Relaxed structures: R3m BaTiO3(11-20) on F-43m InP(110)

1 cell of BaTiO3(11-20) on 1 of InP(110), with [1-10-1] along [1-10]; the film is strained by +4.1% and +3.8% in the plane and −1.0% along its normal. The learned potential PET-MAD placed the film on the substrate, for up to three pairs of terminations. DFT then relaxed up to 6 Å on each side of the interface, with the rest of the substrate held and the rest of the film rigid, and the same atoms of each slab alone.

The strained slab of R3m BaTiO3(11-20) alone (7 Ba, 21 O and 7 Ti atoms), relaxed in r2SCAN+rVV10:
35
Lattice="4.162 0 0 0 5.886 0 0 0 32" pbc="T T F"
O 0.121 1.256 6.518
Ba 2.256 2.675 7.522
Ti 0.248 0.03 7.742
O 2.115 5.574 7.703
O 0.092 3.986 8.877
O 0.119 1.151 9.164
O 2.107 2.708 10.362
Ti 0.277 2.859 10.361
Ba 2.27 5.688 10.452
O 0.106 4.137 11.722
O 0.112 1.192 11.864
Ba 2.273 2.776 13.202
O 2.115 5.635 13.203
Ti 0.263 5.816 13.202
O 0.109 1.145 14.586
O 0.111 4.089 14.619
O 2.115 2.692 16.001
Ti 0.263 2.873 16.001
Ba 2.273 5.719 16
O 0.111 1.146 17.418
O 0.109 4.088 17.384
Ba 2.273 2.776 18.799
O 2.115 5.635 18.799
Ti 0.263 5.816 18.799
O 0.109 1.145 20.183
O 0.111 4.089 20.216
O 2.107 2.703 21.626
Ti 0.277 2.852 21.628
Ba 2.278 5.681 21.557
O 0.117 1.163 22.857
O 0.091 4.008 23.082
Ti 0.253 0.054 24.284
O 2.114 5.567 24.336
Ba 2.269 2.708 24.47
O 0.123 1.289 25.497
